Relaxed structures: P63/mcm Zr5Si3(10-10) on Pm-3m LaMg(110)

1 cell of Zr5Si3(10-10) on 2 of LaMg(110), with [0001] along [1-10]; the film is strained by +1.0% and −0.7% in the plane and +0.1% along its normal. The learned potential PET-MAD placed the film on the substrate, for up to three pairs of terminations. DFT then relaxed up to 6 Å on each side of the interface, with the rest of the substrate held and the rest of the film rigid, and the same atoms of each slab alone.

The interface (10 La, 10 Mg, 12 Si and 20 Zr atoms), relaxed in r2SCAN+rVV10:
52
Lattice="0 5.6052 0 -7.9269 0 0 0 0 38.4" pbc="T T F"
Mg -5.946 2.794 6.573
Mg -1.983 2.794 6.573
La -3.965 5.597 6.566
La -0.001 5.597 6.566
Mg -5.942 0.003 9.25
Mg -1.978 0.003 9.25
La -3.965 2.804 9.282
La -0.002 2.804 9.282
La -3.963 0 12.065
La 0 0 12.065
Mg -5.945 2.803 12.065
Mg -1.982 2.803 12.065
La -3.954 2.716 14.799
Mg -6.069 5.544 14.763
Mg -1.876 5.507 14.777
La -7.873 2.767 15.119
La -3.974 0.507 17.269
La -0.29 0.404 17.742
Mg -2.225 3.286 17.658
Mg -5.6 3.291 18.153
Zr -5.97 0.45 20.035
Zr -0.172 3.248 20.024
Zr -3.098 1.849 20.446
Zr -3.091 4.67 20.449
Si -0.633 0.453 20.828
Si -5.515 3.266 20.906
Si -4.598 0.453 22.428
Si -1.557 3.255 22.411
Zr -7.038 1.857 22.806
Zr -7.041 4.661 22.809
Zr -2.052 0.457 23.323
Zr -4.086 3.258 23.351
Si -7.919 0.457 25.097
Zr -5.082 0.456 25.097
Si -6.173 3.261 25.096
Zr -1.081 3.261 25.097
Zr -2.075 0.458 26.856
Zr -4.088 3.26 26.855
Zr -7.045 1.86 27.404
Zr -7.044 4.662 27.403
Si -4.636 0.458 27.783
Si -1.528 3.262 27.783
Si -0.662 0.455 29.332
Si -5.503 3.26 29.333
Zr -3.082 1.858 29.661
Zr -3.083 4.66 29.662
Zr -6.043 0.459 30.275
Zr -0.121 3.259 30.274
Si -3.982 0.458 31.939
Zr -1.263 0.461 31.926
Zr -4.901 3.262 31.929
Si -2.184 3.26 31.936

The strained slab of P63/mcm Zr5Si3(10-10) alone (12 Si and 20 Zr atoms), relaxed in r2SCAN+rVV10:
32
Lattice="0 5.6052 0 -7.9269 0 0 0 0 25.6" pbc="T T F"
Zr -5.932 0.467 6.882
Zr -0.232 3.27 6.882
Si -0.641 0.468 7.443
Zr -3.082 1.868 7.377
Si -5.523 3.27 7.443
Zr -3.082 4.671 7.377
Si -4.609 0.467 9.255
Si -1.555 3.269 9.255
Zr -7.045 1.868 9.555
Zr -7.045 4.671 9.555
Zr -2.037 0.467 10.114
Zr -4.127 3.269 10.114
Si -7.919 0.467 11.889
Zr -5.082 0.465 11.889
Si -6.173 3.271 11.889
Zr -1.081 3.27 11.889
Zr -2.075 0.467 13.649
Zr -4.088 3.269 13.647
Zr -7.045 1.869 14.197
Zr -7.044 4.671 14.195
Si -4.636 0.467 14.575
Si -1.528 3.271 14.575
Si -0.662 0.464 16.124
Si -5.503 3.269 16.125
Zr -3.082 1.867 16.453
Zr -3.083 4.669 16.454
Zr -6.043 0.468 17.067
Zr -0.121 3.268 17.067
Si -3.982 0.467 18.731
Zr -1.263 0.47 18.718
Zr -4.901 3.271 18.722
Si -2.184 3.269 18.728

The interface (10 La, 10 Mg, 12 Si and 20 Zr atoms), relaxed in r2SCAN+rVV10:
52
Lattice="0 5.6052 0 -7.9269 0 0 0 0 40.32" pbc="T T F"
Mg -5.946 2.794 7.382
Mg -1.983 2.794 7.382
La -3.965 5.597 7.375
La -0.001 5.597 7.375
Mg -5.942 0.003 10.059
Mg -1.978 0.003 10.059
La -3.965 2.804 10.091
La -0.002 2.804 10.091
La -3.963 0 12.874
La 0 0 12.874
Mg -5.945 2.803 12.874
Mg -1.982 2.803 12.874
La -0.021 2.79 15.647
Mg -5.975 5.592 15.649
Mg -1.992 5.587 15.634
La -3.966 2.786 15.709
La -3.99 5.554 18.4
La -0.056 5.576 18.496
Mg -5.956 2.716 18.568
Mg -2.075 2.792 18.627
Si -1.77 1.187 20.785
Si -6.561 4.143 20.815
Zr -4.141 2.693 21.144
Zr -4.188 5.497 21.368
Zr -7.089 1.313 21.678
Zr -1.238 4.071 21.662
Zr -2.187 1.275 23.477
Si -5.059 1.36 23.489
Si -3.261 4.034 23.485
Zr -6.132 4.119 23.485
Zr -7.129 1.304 25.227
Zr -1.197 4.092 25.226
Zr -4.163 2.697 25.775
Zr -4.162 5.499 25.775
Si -1.743 1.299 26.167
Si -6.584 4.101 26.167
Si -5.707 1.295 27.696
Si -2.62 4.101 27.695
Zr -0.2 2.697 28.087
Zr -0.2 5.5 28.088
Zr -3.161 1.295 28.631
Zr -5.167 4.096 28.629
Zr -2.177 4.098 30.35
Zr -6.15 1.295 30.351
Si -1.106 1.296 30.408
Si -7.221 4.098 30.407
Zr -3.155 1.298 32.2
Zr -5.168 4.104 32.193
Zr -0.201 2.698 32.662
Zr -0.199 5.503 32.662
Si -5.726 1.3 33.032
Si -2.6 4.101 33.031

The strained slab of P63/mcm Zr5Si3(10-10) alone (12 Si and 20 Zr atoms), relaxed in r2SCAN+rVV10:
32
Lattice="0 5.6052 0 -7.9269 0 0 0 0 25.6" pbc="T T F"
Si -1.845 1.298 6.689
Si -6.629 4.1 6.689
Zr -4.237 2.699 7.056
Zr -4.237 5.5 7.057
Zr -7.201 1.297 7.548
Zr -1.274 4.1 7.546
Si -5.145 1.298 9.326
Si -3.33 4.099 9.325
Zr -2.289 1.297 9.37
Zr -6.185 4.1 9.371
Zr -7.196 1.298 11.103
Zr -1.281 4.101 11.104
Zr -4.239 2.698 11.644
Zr -4.237 5.5 11.644
Si -1.819 1.3 12.036
Si -6.659 4.102 12.036
Si -5.782 1.296 13.565
Si -2.695 4.102 13.564
Zr -0.276 2.698 13.956
Zr -0.275 5.501 13.957
Zr -3.236 1.296 14.5
Zr -5.242 4.097 14.498
Zr -6.225 1.296 16.22
Zr -2.252 4.099 16.219
Si -1.181 1.296 16.277
Si -7.296 4.099 16.276
Zr -3.231 1.299 18.069
Zr -5.244 4.105 18.062
Zr -0.277 2.699 18.531
Zr -0.274 5.504 18.531
Si -5.801 1.301 18.901
Si -2.675 4.102 18.9

The interface (10 La, 10 Mg, 12 Si and 20 Zr atoms), relaxed in r2SCAN+rVV10:
52
Lattice="0 5.6052 0 -7.9269 0 0 0 0 38.4" pbc="T T F"
Mg -5.946 2.794 6.645
Mg -1.983 2.794 6.645
La -3.965 5.597 6.638
La -0.001 5.597 6.638
Mg -5.942 0.003 9.322
Mg -1.978 0.003 9.322
La -3.965 2.804 9.354
La -0.002 2.804 9.354
La -3.963 0 12.136
La 0 0 12.136
Mg -5.945 2.803 12.136
Mg -1.982 2.803 12.136
Mg -5.971 0.077 14.865
Mg -1.923 0.124 14.884
La -4.039 2.887 14.854
La -0.043 2.899 15.098
La -3.635 4.986 17.535
Mg -2.148 2.208 17.619
La -7.714 5.509 17.839
Mg -5.862 2.651 18.258
Si -1.943 0.362 19.909
Si -3.625 3.008 19.927
Zr -0.799 3.115 20.048
Zr -4.822 0.21 20.059
Zr -7.795 0.295 21.709
Zr -5.782 3.07 21.656
Zr -2.819 1.684 22.246
Zr -2.838 4.492 22.222
Si -5.247 0.282 22.683
Si -0.4 3.105 22.676
Si -1.283 0.268 24.169
Si -4.373 3.084 24.161
Zr -6.792 1.683 24.575
Zr -6.782 4.487 24.584
Zr -3.831 0.276 25.113
Zr -1.819 3.083 25.114
Si -5.915 0.281 26.873
Zr -0.823 0.281 26.874
Si -7.661 3.082 26.874
Zr -4.824 3.08 26.874
Zr -3.838 0.281 28.612
Zr -1.811 3.084 28.613
Zr -6.787 1.682 29.186
Zr -6.789 4.484 29.188
Si -1.305 0.285 29.541
Si -4.345 3.084 29.541
Si -5.249 0.283 31.158
Si -0.398 3.085 31.16
Zr -2.826 1.687 31.46
Zr -2.826 4.482 31.457
Zr -7.833 0.283 31.887
Zr -5.743 3.083 31.89

The strained slab of P63/mcm Zr5Si3(10-10) alone (12 Si and 20 Zr atoms), relaxed in r2SCAN+rVV10:
32
Lattice="0 5.6052 0 -7.9269 0 0 0 0 25.6" pbc="T T F"
Si -1.943 0.277 6.834
Si -3.664 3.078 6.835
Zr -4.668 0.276 6.865
Zr -0.939 3.079 6.865
Zr -7.781 0.275 8.527
Zr -5.752 3.078 8.527
Zr -2.803 1.676 9.116
Zr -2.802 4.479 9.116
Si -5.235 0.276 9.471
Si -0.371 3.078 9.471
Si -1.253 0.276 11.021
Si -4.353 3.078 11.02
Zr -6.767 1.677 11.41
Zr -6.767 4.48 11.41
Zr -3.809 0.273 11.954
Zr -1.798 3.079 11.955
Si -5.894 0.278 13.713
Zr -0.801 0.278 13.714
Si -7.64 3.079 13.714
Zr -4.803 3.077 13.714
Zr -3.817 0.278 15.452
Zr -1.79 3.08 15.453
Zr -6.766 1.678 16.026
Zr -6.767 4.481 16.029
Si -1.283 0.282 16.382
Si -4.324 3.081 16.381
Si -5.227 0.279 17.999
Si -0.376 3.082 18
Zr -2.804 1.684 18.301
Zr -2.805 4.479 18.297
Zr -7.811 0.28 18.727
Zr -5.721 3.08 18.731
